Relaxed point defects in LiSiSe2 (P2/m)

Each is one defect in a periodic cell, named by the atoms that it adds and removes. Nearby atoms may have rearranged, and its site needn't be the most stable one. Unless it was free, the lattice is the bulk crystal's, which may come from another functional.

Si in place of one Li atom (Li11Se24Si13, charge +1), loosely relaxed in r2SCAN:
48
Lattice="-6.7616 7.285 -0.035 -2.8777 -7.285 -7.266 -3.8839 -7.285 7.231" pbc="T T T"
Si -9.447 -0.064 -6.124
Se -7.35 -3.658 -5.587
Se -7.318 -0.052 -5.458
Se -3.931 -9.147 -5.253
Se -3.814 -5.484 -5.127
Li -8.224 -5.479 -3.666
Li -8.205 -1.925 -3.673
Si -8.208 1.797 -3.659
Se -5.802 1.808 -2.154
Se -5.736 -1.859 -2.054
Se -5.731 -9.126 -2.01
Se -5.751 -5.491 -2.049
Se -9.08 -0.034 -1.89
Se -9.087 -7.306 -1.801
Se -9.081 -3.647 -1.774
Se -2.318 -3.62 -1.832
Se -2.299 -0.013 -1.714
Si -6.935 -10.951 -1.157
Si -6.966 -7.304 -1.175
Si -6.952 -3.671 -1.17
Si -6.949 -0.052 -1.208
Si -6.947 3.667 -1.204
Li -10.077 -9.167 -0.105
Li -10.082 -5.48 -0.043
Li -3.454 -5.452 -0.022
Li -10.183 -1.845 -0.049
Li -3.438 -1.794 0.032
Li -3.414 1.807 -0.039
Si -6.584 -10.896 1.135
Si -6.576 -7.279 1.101
Si -6.574 -3.641 1.109
Si -6.602 -0.018 1.085
Si -6.602 3.62 1.084
Se -4.444 -7.294 1.701
Se -11.21 -3.63 1.743
Se -4.453 -3.643 1.735
Se -4.481 0.013 1.707
Se -7.828 1.802 1.908
Se -7.791 -9.086 1.993
Se -7.78 -5.463 1.977
Se -7.816 -1.827 1.951
Li -5.313 -9.029 3.593
Li -5.304 -5.474 3.594
Li -5.33 -1.832 3.597
Se -9.611 -1.799 5.202
Se -9.58 1.811 5.241
Se -6.176 -3.679 5.479
Si -4.057 -7.274 6.12

Si in place of one Li atom (Li11Se24Si13, charge +3), relaxed in r2SCAN:
48
Lattice="-6.7616 7.285 -0.035 -2.8777 -7.285 -7.266 -3.8839 -7.285 7.231" pbc="T T T"
Si -9.473 -0.086 -6.068
Se -7.391 -3.537 -5.684
Se -3.978 -9.155 -5.249
Se -7.376 0.063 -5.189
Se -3.722 -5.498 -4.952
Li -8.26 -5.449 -3.659
Li -8.218 -1.991 -3.665
Si -8.21 1.808 -3.668
Se -5.931 1.826 -2.342
Se -2.269 -3.73 -2.111
Se -5.697 -1.856 -2.053
Se -9.034 0.086 -2.075
Se -5.704 -9.148 -1.963
Se -5.755 -5.487 -2.039
Se -9.088 -7.313 -1.818
Se -9.079 -3.571 -1.746
Se -2.26 -0.132 -1.621
Si -6.934 3.705 -1.266
Si -6.966 -7.317 -1.18
Si -6.937 -3.657 -1.159
Si -6.918 -0.058 -1.241
Si -6.895 -10.99 -1.142
Li -9.999 -9.24 -0.259
Li -9.953 -5.492 -0.076
Li -3.577 -5.468 0.004
Li -10.149 -1.844 -0.039
Li -3.397 1.809 -0.035
Li -3.541 -1.711 0.183
Si -6.661 3.633 1.048
Si -6.597 -7.297 1.092
Si -6.565 -3.627 1.113
Si -6.636 0.036 1.072
Si -6.618 -10.902 1.172
Se -4.453 -7.379 1.679
Se -4.442 -3.636 1.745
Se -4.519 0.107 1.712
Se -7.827 -1.8 1.906
Se -7.885 1.832 1.88
Se -7.835 -9.101 1.984
Se -7.771 -5.462 1.967
Se -11.261 -3.752 1.965
Li -5.31 -8.963 3.595
Li -5.264 -5.505 3.586
Li -5.328 -1.832 3.595
Se -9.552 -1.794 5.182
Se -9.53 1.782 5.284
Se -6.132 -3.77 5.475
Si -3.998 -7.3 6.151

Si in place of one Li atom (Li11Se24Si13, charge +2, atomic moments summing to 0.6 μB), relaxed in r2SCAN:
48
Lattice="-6.7616 7.285 -0.035 -2.8777 -7.285 -7.266 -3.8839 -7.285 7.231" pbc="T T T"
Si -9.46 -0.067 -6.076
Se -7.376 -3.599 -5.655
Se -3.956 -9.157 -5.261
Se -7.349 0.002 -5.289
Se -3.767 -5.482 -5.01
Li -8.262 -5.467 -3.666
Li -8.226 -1.972 -3.67
Si -8.209 1.807 -3.668
Se -5.878 1.811 -2.28
Se -5.718 -1.863 -2.07
Se -5.713 -9.136 -1.982
Se -5.759 -5.486 -2.042
Se -2.296 -3.671 -2.013
Se -9.064 0.03 -1.989
Se -9.087 -7.312 -1.803
Se -9.088 -3.617 -1.756
Se -2.272 -0.07 -1.647
Si -6.947 3.684 -1.258
Si -6.963 -7.312 -1.174
Si -6.948 -3.659 -1.168
Si -6.938 -0.061 -1.24
Si -6.91 -10.965 -1.137
Li -10.06 -9.212 -0.212
Li -10.002 -5.491 -0.049
Li -3.531 -5.461 -0.022
Li -10.148 -1.838 -0.046
Li -3.397 1.809 -0.029
Li -3.478 -1.741 0.137
Si -6.638 3.621 1.045
Si -6.587 -7.29 1.1
Si -6.567 -3.642 1.107
Si -6.625 0.015 1.066
Si -6.594 -10.897 1.169
Se -4.446 -7.333 1.685
Se -4.443 -3.639 1.735
Se -4.509 0.061 1.712
Se -11.23 -3.699 1.88
Se -7.815 -1.816 1.913
Se -7.867 1.82 1.882
Se -7.809 -9.093 1.999
Se -7.775 -5.464 1.977
Li -5.302 -8.982 3.598
Li -5.266 -5.486 3.595
Li -5.328 -1.833 3.597
Se -9.575 -1.794 5.194
Se -9.552 1.799 5.281
Se -6.148 -3.728 5.479
Si -4.017 -7.287 6.153

Si in place of one Se atom (Li12Se23Si13, charge +2), relaxed in r2SCAN:
48
Lattice="-6.7616 7.285 -0.035 -2.8777 -7.285 -7.266 -3.8839 -7.285 7.231" pbc="T T T"
Si -9.566 -0.062 -6.105
Se -4.09 -5.457 -5.445
Se -7.557 -2.935 -5.243
Si -7.467 -0.455 -4.969
Li -8.329 -5.467 -3.569
Li -2.212 -5.038 -3.635
Li -9.657 -2.215 -3.402
Se -8.585 -0.044 -2.821
Se -5.679 -9.109 -2.099
Se -5.696 -5.451 -2.08
Se -5.502 1.873 -2.051
Se -5.493 -1.877 -1.977
Se -9.025 -7.282 -1.755
Se -2.244 -3.771 -1.565
Se -9.021 -3.606 -1.509
Si -6.733 0.005 -1.427
Si -6.857 -10.968 -1.267
Si -6.866 -7.285 -1.199
Si -6.817 3.599 -1.2
Si -6.82 -3.622 -1.139
Li -3.275 1.678 -0.336
Li -9.778 -9.231 -0.193
Li -3.45 -1.779 -0.083
Li -9.837 -5.509 0.056
Li -3.383 -5.307 0.323
Li -10.079 -2.14 0.455
Si -6.668 0.077 0.948
Si -6.584 -10.999 1.02
Si -6.501 -7.312 1.076
Si -6.509 -3.63 1.145
Si -6.709 3.773 1.097
Se -4.55 0.272 1.583
Se -4.365 -7.368 1.697
Se -11.293 -4.026 1.821
Se -1.408 -1.812 1.756
Se -7.731 -9.146 1.89
Se -4.426 -3.539 1.864
Se -7.763 -1.77 1.921
Se -7.815 1.873 1.948
Se -7.716 -5.493 1.956
Li -5.17 -9.165 3.616
Li -5.181 -5.53 3.592
Li -5.351 -1.736 3.591
Se -9.529 -1.857 5.174
Se -9.507 1.773 5.182
Se -6.067 -7.384 5.364
Se -6.113 -3.692 5.392
Si -3.97 -7.322 6.092

Si in place of one Se atom (Li12Se23Si13, charge -2), loosely relaxed in r2SCAN:
48
Lattice="-6.7616 7.285 -0.035 -2.8777 -7.285 -7.266 -3.8839 -7.285 7.231" pbc="T T T"
Si -9.534 0.182 -6.067
Se -7.345 -3.669 -5.549
Se -3.912 -9.142 -5.301
Si -4.104 -5.46 -5.177
Li -8.211 -1.794 -3.771
Li -8.347 1.817 -3.817
Li -8.176 -5.457 -3.7
Se -5.737 -9.063 -2.057
Se -5.725 -5.435 -2.055
Se -5.722 -1.83 -2.049
Se -5.731 1.799 -2.045
Se -9.055 -7.256 -1.822
Se -2.294 -3.661 -1.774
Se -9.065 -3.635 -1.838
Se -9.059 -0.011 -1.821
Si -6.932 -7.265 -1.187
Si -6.953 -3.634 -1.188
Si -6.941 -0.011 -1.195
Si -6.924 3.634 -1.203
Si -6.939 -10.929 -1.07
Li -10.229 -1.837 -0.083
Li -10.129 -9.108 -0.031
Li -10.254 -5.465 -0.022
Li -3.359 -5.462 -0.041
Li -3.27 -1.793 0.002
Li -3.112 1.825 0.084
Si -6.588 -7.286 1.099
Si -6.587 -3.637 1.094
Si -6.582 -0.007 1.09
Si -6.589 3.649 1.085
Si -6.651 -11.091 1.219
Se -11.208 -7.314 1.648
Se -4.451 -7.253 1.7
Se -11.199 -3.609 1.657
Se -4.461 -3.632 1.71
Se -4.467 -0.005 1.725
Se -7.793 -5.446 1.948
Se -7.808 -1.818 1.947
Se -7.807 1.804 1.949
Se -7.781 -9.064 1.957
Li -5.293 -9.123 3.565
Li -5.271 -1.824 3.634
Li -5.274 -5.461 3.655
Se -9.616 -1.851 5.149
Se -9.615 1.821 5.238
Se -6.169 -7.299 5.431
Se -6.166 -3.62 5.447
Si -4.063 -7.296 6.178

Si in place of one Se atom (Li12Se23Si13, charge -1, atomic moments summing to 0.3 μB), loosely relaxed in r2SCAN:
48
Lattice="-6.7616 7.285 -0.035 -2.8777 -7.285 -7.266 -3.8839 -7.285 7.231" pbc="T T T"
Si -9.51 0.094 -6.047
Se -7.364 -3.669 -5.548
Se -7.317 -0.038 -5.547
Se -3.924 -9.154 -5.278
Si -4.155 -5.451 -5.344
Li -8.117 1.823 -3.806
Li -8.192 -5.47 -3.694
Li -8.203 -1.831 -3.727
Se -5.715 -5.461 -2.073
Se -5.729 -1.824 -2.057
Se -5.723 -9.109 -2.007
Se -5.713 1.826 -2.028
Se -9.061 0.003 -1.853
Se -9.048 -7.271 -1.817
Se -2.295 -3.652 -1.806
Se -9.057 -3.646 -1.828
Si -6.928 -7.277 -1.181
Si -6.938 -3.646 -1.203
Si -6.947 -0.002 -1.207
Si -6.94 3.655 -1.19
Si -6.943 -10.937 -1.072
Li -10.19 -1.826 -0.085
Li -10.126 -9.108 -0.029
Li -10.204 -5.463 -0.025
Li -3.361 -5.46 -0.044
Li -3.304 -1.81 0
Li -3.388 1.819 -0.019
Si -6.563 -7.265 1.102
Si -6.575 -3.634 1.083
Si -6.607 -0.015 1.082
Si -6.609 3.628 1.097
Si -6.622 -10.998 1.232
Se -4.433 -7.252 1.712
Se -11.188 -3.603 1.686
Se -4.456 -3.629 1.716
Se -4.492 -0.01 1.713
Se -7.784 -5.439 1.945
Se -7.827 -1.831 1.926
Se -7.833 1.792 1.946
Se -7.774 -9.036 1.978
Li -5.277 -9.085 3.581
Li -5.274 -5.454 3.642
Li -5.286 -1.827 3.622
Se -9.601 -1.811 5.207
Se -9.612 1.821 5.244
Se -6.172 -7.294 5.461
Se -6.171 -3.624 5.472
Si -4.066 -7.282 6.182

Se in place of one Li atom (Li11Se25Si12, charge +3), relaxed in r2SCAN:
48
Lattice="-6.7616 7.285 -0.035 -2.8777 -7.285 -7.266 -3.8839 -7.285 7.231" pbc="T T T"
Si -9.45 -0.123 -6.114
Se -7.369 -3.579 -5.687
Se -7.318 -0.08 -5.354
Se -3.963 -9.157 -5.239
Se -3.71 -5.496 -5
Li -8.243 -5.459 -3.663
Li -8.2 -2.004 -3.675
Se -8.212 1.804 -3.678
Se -5.912 1.827 -2.27
Se -5.767 -5.485 -2.056
Se -5.718 -1.863 -2.063
Se -5.716 -9.14 -1.989
Se -2.33 -3.591 -1.968
Se -9.079 -0.032 -1.987
Se -9.093 -7.297 -1.837
Se -9.087 -3.583 -1.745
Se -2.288 -0.087 -1.643
Si -6.924 -10.972 -1.171
Si -6.973 -7.311 -1.193
Si -6.944 -3.665 -1.157
Si -6.938 -0.087 -1.213
Si -6.963 3.731 -1.229
Li -10.034 -9.201 -0.268
Li -9.987 -5.496 -0.072
Li -3.453 1.816 -0.093
Li -3.547 -5.442 -0.014
Li -10.164 -1.836 -0.047
Li -3.52 -1.742 0.157
Si -6.601 -10.857 1.128
Si -6.596 -7.27 1.081
Si -6.564 -3.636 1.117
Si -6.629 0.023 1.087
Si -6.647 3.622 1.066
Se -4.45 -7.346 1.663
Se -4.441 -3.637 1.747
Se -4.501 0.097 1.686
Se -11.223 -3.633 1.845
Se -7.814 -1.81 1.926
Se -7.874 1.823 1.893
Se -7.817 -9.08 1.979
Se -7.776 -5.456 1.986
Li -5.32 -8.944 3.581
Li -5.282 -5.488 3.569
Li -5.328 -1.826 3.585
Se -9.588 -1.784 5.177
Se -9.552 1.803 5.258
Se -6.163 -3.742 5.459
Si -4.025 -7.273 6.124

Se in place of one Li atom (Li11Se25Si12, charge -1), relaxed in r2SCAN:
48
Lattice="-6.7616 7.285 -0.035 -2.8777 -7.285 -7.266 -3.8839 -7.285 7.231" pbc="T T T"
Si -9.412 0.085 -6.042
Se -4.099 -5.361 -5.503
Se -7.35 -3.569 -5.548
Se -3.945 -9.107 -5.302
Se -8.034 0.318 -4.135
Li -8.138 -5.424 -3.673
Li -8.179 -2.067 -3.631
Se -5.742 -9.057 -2.065
Se -5.712 -5.424 -2.003
Se -9.045 -7.242 -1.9
Se -5.715 -1.788 -1.934
Se -5.682 1.822 -1.875
Se -9.021 -3.581 -1.807
Se -2.361 0.002 -1.781
Se -2.36 -3.646 -1.695
Se -9.099 0.048 -1.448
Si -6.984 -10.873 -1.208
Si -6.959 -7.246 -1.182
Si -7.004 3.629 -1.164
Si -6.909 -3.617 -1.108
Si -6.925 0.028 -1.044
Li -10.209 -9.316 -0.278
Li -10.373 -5.129 -0.348
Li -3.257 -1.822 0.04
Li -3.36 1.834 -0.044
Li -3.303 -5.367 0.142
Li -10.222 -1.815 0.053
Se -10.957 -7.198 0.829
Si -6.641 -10.875 1.076
Si -6.625 -7.244 1.119
Si -6.609 3.672 1.107
Si -6.584 -3.637 1.184
Si -6.542 0.009 1.218
Se -11.283 -3.624 1.625
Se -4.509 -7.259 1.765
Se -4.457 -3.612 1.789
Se -4.42 0.029 1.824
Se -7.84 -9.057 1.961
Se -7.822 -5.439 2.023
Se -7.776 -1.816 2.061
Se -7.759 1.839 2.056
Li -5.366 -9.168 3.623
Li -5.324 -5.497 3.624
Li -5.291 -1.788 3.611
Se -2.951 -5.446 5.211
Se -9.698 -1.82 5.197
Se -6.212 -3.631 5.353
Si -4.15 -7.285 6.186

Se in place of one Li atom (Li11Se25Si12, charge -3), loosely relaxed in r2SCAN:
48
Lattice="-6.7616 7.285 -0.035 -2.8777 -7.285 -7.266 -3.8839 -7.285 7.231" pbc="T T T"
Si -9.554 -0.169 -6.234
Se -4.206 -5.785 -5.752
Se -7.078 -3.683 -5.42
Se -10.426 -1.949 -4.995
Li -7.951 -5.466 -3.672
Li -8.044 -1.691 -3.746
Se -2.538 -3.854 -3.603
Se -5.632 -5.437 -2.111
Se -5.838 -9.147 -1.993
Se -8.906 -3.611 -2.004
Se -5.645 -1.775 -1.973
Se -9.023 -7.246 -1.941
Se -5.724 1.805 -1.899
Se -9.032 0.069 -1.709
Si -6.913 -7.215 -1.225
Si -6.857 -3.643 -1.207
Si -6.937 -0.001 -1.084
Si -7.031 -11 -0.887
Si -6.901 3.59 -0.947
Se -2.295 -3.644 -0.624
Li -10.329 -1.771 -0.54
Li -10.389 -5.595 -0.38
Li -3.323 1.692 -0.201
Li -10.019 -9.049 -0.065
Li -3.573 -1.6 -0.137
Li -3.082 -5.712 0.428
Se -10.967 -3.589 0.971
Si -6.666 -7.213 1.061
Si -6.622 -3.645 1.124
Si -6.512 -0.042 1.197
Si -6.33 3.615 1.288
Si -6.448 -11.01 1.425
Se -11.282 -7.276 1.456
Se -7.989 -8.924 1.598
Se -4.374 -0.07 1.744
Se -4.548 -7.306 1.765
Se -7.881 -5.41 1.929
Se -4.548 -3.667 1.851
Se -7.781 -1.816 2.023
Se -7.562 1.776 2.191
Li -4.655 -9.501 3.124
Li -5.412 -5.488 3.653
Li -5.308 -1.908 3.688
Se -9.736 -1.979 5.084
Se -6.29 -7.419 5.26
Se -3.018 -5.564 5.286
Se -6.232 -3.655 5.521
Si -4.218 -7.462 6.029

Se in place of one Li atom (Li11Se25Si12, charge +2, atomic moments summing to 0.6 μB), relaxed in r2SCAN:
48
Lattice="-6.7616 7.285 -0.035 -2.8777 -7.285 -7.266 -3.8839 -7.285 7.231" pbc="T T T"
Si -9.552 -0.05 -6.163
Se -7.356 -3.572 -5.6
Se -7.422 -0.015 -5.405
Se -3.984 -9.133 -5.251
Se -4.023 -5.476 -5.327
Li -8.24 -5.445 -3.651
Li -8.2 -1.935 -3.664
Se -8.215 1.808 -3.674
Se -5.748 -5.466 -2.058
Se -5.725 -9.117 -2.03
Se -5.672 -1.854 -2.031
Se -5.626 1.816 -1.984
Se -2.233 -3.648 -1.913
Se -8.975 0.015 -1.922
Se -9.09 -7.286 -1.818
Se -9.073 -3.585 -1.747
Se -2.302 -0.089 -1.723
Si -6.945 -10.951 -1.223
Si -6.963 -7.292 -1.204
Si -6.93 -3.647 -1.156
Si -6.837 -0.038 -1.159
Si -6.864 3.67 -1.187
Li -10.077 -9.214 -0.257
Li -10.042 -5.485 -0.075
Li -10.165 -1.837 -0.054
Li -3.501 -5.453 -0.01
Li -3.407 1.813 -0.041
Li -3.477 -1.729 0.157
Si -6.698 -10.904 1.072
Si -6.609 -7.299 1.075
Si -6.576 -3.647 1.123
Si -6.599 0 1.138
Si -6.619 3.65 1.106
Se -4.465 -7.352 1.662
Se -4.447 -3.652 1.732
Se -11.322 -3.676 1.789
Se -4.482 0.058 1.775
Se -7.842 1.825 1.92
Se -7.865 -9.093 1.951
Se -7.787 -5.477 1.973
Se -7.816 -1.829 1.957
Li -5.329 -9.013 3.572
Li -5.29 -5.499 3.56
Li -5.333 -1.828 3.588
Se -9.561 -1.809 5.171
Se -9.58 1.799 5.221
Se -6.181 -3.715 5.398
Si -4.048 -7.304 6.076

Se in place of one Li atom (Li11Se25Si12, charge -2, atomic moments summing to 0.6 μB), relaxed in r2SCAN:
48
Lattice="-6.7616 7.285 -0.035 -2.8777 -7.285 -7.266 -3.8839 -7.285 7.231" pbc="T T T"
Si -9.544 -0.069 -6.191
Se -4.178 -5.624 -5.627
Se -7.202 -3.658 -5.413
Se -10.57 -1.877 -5.087
Li -8.041 -5.469 -3.652
Se -1.878 -4.01 -3.747
Li -8.134 -1.679 -3.723
Se -5.83 -9.135 -2.03
Se -5.686 -5.451 -2.039
Se -8.966 -3.618 -1.982
Se -9.045 -7.288 -1.901
Se -5.656 -1.803 -1.934
Se -2.411 -0.12 -1.88
Se -9.017 0.062 -1.762
Se -5.685 1.807 -1.834
Si -6.942 -7.259 -1.191
Si -6.922 -3.64 -1.179
Si -6.935 -0.01 -1.084
Si -7.026 -10.979 -0.986
Se -2.359 -3.673 -0.955
Si -6.92 3.592 -0.963
Li -10.323 -1.684 -0.518
Li -10.41 -5.666 -0.428
Li -3.331 1.734 -0.13
Li -10.074 -9.104 -0.011
Li -3.526 -1.672 0.015
Li -3.195 -5.651 0.303
Se -10.974 -3.626 0.839
Si -6.665 -7.284 1.105
Si -6.635 -3.686 1.137
Si -6.558 -0.031 1.202
Si -6.485 -11.001 1.323
Si -6.455 3.638 1.287
Se -11.281 -7.257 1.525
Se -4.524 -7.31 1.73
Se -7.933 -9.057 1.76
Se -4.535 -3.673 1.807
Se -4.426 -0.034 1.791
Se -7.869 -5.475 1.988
Se -7.781 -1.846 2.046
Se -7.68 1.792 2.145
Li -11.011 -2.155 2.986
Li -5.424 -5.503 3.662
Li -5.32 -1.9 3.65
Se -3.016 -5.547 5.24
Se -9.674 -1.92 5.228
Se -6.24 -3.655 5.484
Si -4.214 -7.399 6.073

Se in place of one Si atom (Li12Se25Si11, charge +2), loosely relaxed in r2SCAN:
48
Lattice="-6.7616 7.285 -0.035 -2.8777 -7.285 -7.266 -3.8839 -7.285 7.231" pbc="T T T"
Se -9.244 -0.057 -5.999
Se -7.098 -1.401 -5.67
Se -7.39 -3.879 -5.591
Se -4.252 -5.257 -5.416
Se -3.904 -9.129 -5.142
Li -8.797 1.967 -3.59
Li -8.4 -5.442 -3.469
Li -8.353 -1.823 -3.376
Se -5.735 1.865 -2.052
Se -5.66 -9.066 -2.018
Se -5.699 -5.41 -2.001
Se -5.716 -1.753 -1.99
Se -12.377 -5.479 -1.886
Se -9.007 -7.225 -1.76
Se -9.099 0.056 -1.849
Se -9.04 -3.594 -1.716
Se -2.361 -3.573 -1.733
Se -2.214 -0.007 -1.671
Si -6.905 -10.871 -1.169
Si -6.974 0.072 -1.204
Si -6.989 3.641 -1.228
Si -6.869 -7.249 -1.13
Si -6.892 -3.595 -1.12
Li -10.16 -9.191 -0.798
Li -3.22 1.886 -0.243
Li -9.937 -5.367 -0.084
Li -3.49 -1.765 -0.128
Li -3.443 -5.416 -0.017
Li -10.189 -1.825 -0.036
Si -6.69 -10.923 1.132
Si -6.674 0.087 1.094
Si -6.742 3.609 1.072
Si -6.505 -7.241 1.153
Si -6.528 -3.566 1.156
Se -4.365 -7.305 1.746
Se -4.383 -3.47 1.719
Se -4.544 0.358 1.74
Se -11.339 -4.018 1.758
Se -7.707 -5.411 2.02
Se -7.771 -1.761 2.014
Se -7.944 1.861 1.98
Se -7.656 -9.03 2.096
Li -5.287 -9.162 3.529
Li -5.164 -5.467 3.513
Li -5.302 -1.741 3.612
Se -6.077 -3.697 5.24
Se -9.626 -1.821 5.165
Si -3.992 -7.289 6.113

Se in place of one Si atom (Li12Se25Si11, charge -2), loosely relaxed in r2SCAN:
48
Lattice="-6.7616 7.285 -0.035 -2.8777 -7.285 -7.266 -3.8839 -7.285 7.231" pbc="T T T"
Se -9.253 -0.507 -6.379
Se -7.442 -3.615 -5.482
Se -4.088 -5.039 -5.023
Li -8.478 1.809 -3.881
Li -8.267 -5.47 -3.765
Li -8.315 -1.853 -3.698
Se -5.783 -1.855 -2.211
Se -5.792 -5.462 -2.128
Se -5.758 -9.057 -1.957
Se -5.728 1.832 -2.04
Se -9.104 -7.295 -1.851
Se -9.07 0.013 -1.859
Se -9.098 -3.644 -1.792
Se -2.329 -3.62 -1.727
Se -2.185 0.012 -1.609
Si -6.922 -0.027 -1.282
Si -6.997 -7.225 -1.184
Si -6.959 -3.638 -1.244
Si -6.95 3.674 -1.179
Si -6.963 -10.908 -1.108
Li -10.204 -5.4 -0.113
Li -10.199 -1.796 -0.075
Li -9.961 -9.11 0.145
Li -3.204 -5.452 0.055
Li -3.022 -1.898 0.334
Li -3.079 1.895 0.335
Si -6.608 -3.641 1.044
Si -6.523 -0.075 0.987
Si -6.612 -7.161 1.086
Si -6.679 -10.877 1.192
Si -6.713 3.744 1.158
Se -10.978 -7.201 1.602
Se -4.49 -7.216 1.721
Se -4.516 -3.651 1.736
Se -11.274 -3.569 1.681
Se -4.426 -0.033 1.717
Se -7.768 1.653 1.797
Se -7.79 -8.934 1.929
Se -7.851 -5.386 1.949
Se -7.796 -1.83 1.865
Se -1.45 -2.48 2.451
Li -5.325 -9.099 3.6
Li -5.276 -5.424 3.644
Li -5.309 -1.819 3.589
Se -9.659 -1.893 4.89
Se -9.561 1.899 5.151
Se -6.199 -3.638 5.49
Si -3.883 -7.321 5.971

Se in place of one Si atom (Li12Se25Si11, charge -4), loosely relaxed in r2SCAN:
48
Lattice="-6.7616 7.285 -0.035 -2.8777 -7.285 -7.266 -3.8839 -7.285 7.231" pbc="T T T"
Se -7.412 -3.56 -5.573
Se -4.076 -5.094 -5.158
Se -10.9 -2.722 -4.419
Li -8.45 1.661 -4.038
Li -8.178 -1.616 -3.906
Li -8.404 -5.332 -3.802
Se -5.819 -5.498 -2.177
Se -5.779 -1.904 -2.249
Se -5.786 -9.048 -1.932
Se -5.718 1.847 -1.928
Se -9.15 -7.297 -1.832
Se -9.052 0.01 -1.803
Se -2.369 -3.613 -1.687
Se -9.041 -3.694 -1.625
Si -6.89 -0.075 -1.299
Si -7.043 -7.216 -1.187
Si -6.89 -3.665 -1.196
Si -6.981 -10.939 -1.143
Si -6.991 3.668 -1.14
Li -10.211 -1.808 -0.136
Li -3.041 -5.467 0.122
Li -10.222 -5.563 0.249
Li -3.247 1.953 0.159
Li -2.822 -1.756 0.347
Li -10.108 -8.838 0.484
Se -7.162 6.499 0.73
Si -6.482 -0.102 0.968
Si -6.673 -10.875 1.137
Si -6.613 -7.164 1.076
Si -6.431 -3.675 1.069
Si -6.686 4.059 1.135
Se -4.46 -7.214 1.606
Se -11.271 -3.551 1.64
Se -4.363 -0.001 1.671
Se -4.323 -3.608 1.757
Se -7.701 1.591 1.773
Se -7.781 -8.961 1.898
Se -7.648 -1.892 1.91
Se -7.742 -5.36 1.985
Se -10.754 -7.132 2.088
Li -5.357 -9.127 3.525
Li -5.249 -5.377 3.538
Li -5.291 -1.801 3.568
Se -9.735 -1.919 4.87
Se -6.219 -7.196 5.108
Se -9.622 1.811 5.238
Se -6.196 -3.612 5.424
Si -4.148 -7.415 5.882

Se in place of one Si atom (Li12Se25Si11, charge -6), loosely relaxed in r2SCAN:
48
Lattice="-6.7616 7.285 -0.035 -2.8777 -7.285 -7.266 -3.8839 -7.285 7.231" pbc="T T T"
Se -7.382 -3.507 -5.62
Se -4.081 -5.294 -5.332
Se -4.061 -9.338 -5.076
Se -6.873 0.068 -4.597
Li -8.471 -5.225 -3.982
Li -8.638 1.606 -3.898
Li -8.448 -1.679 -3.767
Se -5.802 -5.46 -2.105
Se -5.873 -8.887 -2.012
Se -8.996 -3.633 -1.873
Se -5.555 -1.932 -1.829
Se -9.215 -7.24 -1.561
Se -2.339 -3.888 -1.613
Se -9.009 -0.1 -1.57
Se -5.553 1.623 -1.578
Si -7.018 -10.837 -1.302
Si -6.911 -3.675 -1.16
Si -6.907 3.522 -1.203
Si -7.062 -7.14 -1.128
Si -6.842 -0.175 -1.05
Se -12.455 -7.757 -0.192
Li -10.346 -1.912 -0.181
Li -3.289 1.898 0.141
Li -2.966 -1.779 0.184
Li -3.02 -5.556 0.322
Li -10.581 -5.94 0.531
Li -10.13 -8.707 0.694
Si -6.328 4.763 0.716
Si -6.792 -10.961 0.972
Si -6.626 -7.219 1.128
Si -6.555 -3.735 1.13
Si -6.599 -0.088 1.214
Se -11.389 -3.699 1.436
Se -4.494 -7.322 1.671
Se -4.433 -3.671 1.731
Se -7.785 -9.046 1.941
Se -4.469 -0.014 1.921
Se -7.735 -1.963 2.016
Se -7.797 1.597 1.969
Se -7.792 -5.45 2.084
Li -5.498 -9.426 3.589
Li -5.414 -1.821 3.641
Li -5.161 -5.466 3.776
Se -9.81 -2.698 4.345
Si -10.343 -0.347 4.851
Se -2.797 -4.953 4.955
Se -5.934 -7.49 5.281
Se -6.281 -3.62 5.345

Se in place of one Si atom (Li12Se25Si11, charge +1, atomic moments summing to 0.6 μB), loosely relaxed in r2SCAN:
48
Lattice="-6.7616 7.285 -0.035 -2.8777 -7.285 -7.266 -3.8839 -7.285 7.231" pbc="T T T"
Se -9.195 0.1 -6.007
Se -7.436 -3.897 -5.584
Se -7.18 -1.441 -5.636
Se -4.155 -5.195 -5.425
Se -4.076 -9.428 -5.034
Li -8.724 2 -3.642
Li -8.385 -5.447 -3.498
Li -8.663 -1.827 -3.499
Se -5.723 -5.407 -2.059
Se -5.689 -9.016 -2.046
Se -12.4 -5.428 -1.984
Se -5.677 -1.782 -2.028
Se -5.73 1.865 -2.038
Se -9.074 0.073 -1.854
Se -9.033 -7.212 -1.758
Se -2.353 -3.559 -1.755
Se -9.041 -3.587 -1.725
Se -2.176 0.017 -1.619
Si -6.889 -10.841 -1.189
Si -6.887 -3.584 -1.157
Si -6.938 0.022 -1.235
Si -6.991 3.642 -1.186
Si -6.891 -7.22 -1.141
Li -10.168 -9.166 -0.729
Li -3.23 1.897 -0.209
Li -10.056 -5.339 -0.126
Li -3.392 -5.412 -0.023
Li -10.144 -1.819 -0.001
Li -3.313 -1.765 0.049
Si -6.623 -10.847 1.107
Si -6.508 -7.225 1.139
Si -6.54 -3.616 1.125
Si -6.633 -0.004 1.06
Si -6.812 3.538 1.122
Se -4.369 -7.266 1.725
Se -11.264 -3.858 1.729
Se -4.408 -3.532 1.719
Se -4.516 0.248 1.747
Se -7.936 1.698 1.945
Se -7.727 -5.43 2.009
Se -7.772 -1.821 1.975
Se -7.652 -9.004 2.073
Li -5.276 -9.088 3.576
Li -5.141 -5.472 3.574
Li -5.275 -1.735 3.577
Se -9.62 -1.804 5.221
Se -6.085 -3.662 5.274
Si -3.947 -7.239 6.205
